Relaxed surfaces of Zn2SSe (P-4m2)

Miller indices refer to the conventional cell with roughly a = 3.9 Å, c = 5.5 Å. A slab's termination, or an adsorbate's site, needn't be the most stable one. Unless it was free, the lattice is the bulk crystal's, which may come from another functional.

A (100) slab (4 S, 4 Se and 8 Zn atoms), relaxed in r2SCAN+rVV10 with the first 8 atoms held:
16
Lattice="3.8921 0 0 0 5.5026 0 0 0 27.5625" pbc="T T F"
S 0 0 10.862
Zn 1.946 1.304 10.862
Se 1.946 2.751 12.808
Zn 0 4.199 12.808
S 0 0 14.754
Zn 1.946 1.304 14.754
Se 1.946 2.751 16.7
Zn 0 4.199 16.7
S 0 5.411 6.886
Zn 1.946 0.95 7.363
Se 1.946 2.767 8.909
Zn 0 4.223 8.87
S 0 0.041 18.609
Zn 1.946 1.368 18.753
Zn 0 3.811 20.081
Se 1.946 2.674 20.799

A (112) slab (7 S, 7 Se and 14 Zn atoms), relaxed in r2SCAN+rVV10:
28
Lattice="5.5043 0 0 0 7.7831 0 0 0 25.7165" pbc="T T F"
Se 2.804 1.988 6.783
S 2.761 5.79 6.951
Zn 1.626 3.916 7.503
Zn 1.77 7.75 7.451
Zn 4.011 2 8.89
Zn 4.071 5.776 8.85
Se 5.428 0.013 8.964
S 5.424 3.873 9.005
S 2.696 1.937 10.875
Zn 1.327 3.84 10.897
Se 2.707 5.842 10.907
Zn 1.301 0.047 10.975
Zn 4.05 1.887 12.787
Se 5.428 3.889 12.858
Zn 4.05 5.891 12.929
S 5.436 7.781 12.858
Zn 1.301 7.732 14.742
Se 2.707 1.936 14.81
Zn 1.327 3.938 14.819
S 2.696 5.841 14.842
S 5.424 3.905 16.711
Zn 4.011 5.778 16.826
Se 5.428 7.766 16.752
Zn 4.071 2.003 16.866
Zn 1.626 3.862 18.214
Zn 1.77 0.028 18.265
S 2.761 1.989 18.766
Se 2.804 5.791 18.933

A (110) slab (6 S, 6 Se and 12 Zn atoms), relaxed in r2SCAN+rVV10:
24
Lattice="5.5026 0 0 0 5.5043 0 0 0 30.4529" pbc="T T F"
Zn 4.105 1.453 8.11
Se 2.578 5.324 8.178
S 0.147 2.893 8.376
Zn 1.327 1.328 9.701
Zn 4.179 4.177 9.701
S 5.491 0.009 11.11
Se 2.764 2.738 11.086
Zn 4.203 1.385 12.491
Zn 1.295 4.109 12.456
Se 2.745 5.491 13.839
S 0.006 2.752 13.86
Zn 1.313 1.369 15.226
Zn 4.19 4.122 15.227
S 5.497 0 16.593
Se 2.758 2.739 16.614
Zn 4.208 1.357 17.997
Zn 1.3 4.138 17.962
S 0.011 2.761 19.343
Se 2.738 5.49 19.367
Zn 1.324 1.425 20.752
Zn 4.175 4.08 20.751
S 5.356 0.14 22.077
Se 2.925 2.572 22.275
Zn 1.398 4.205 22.343
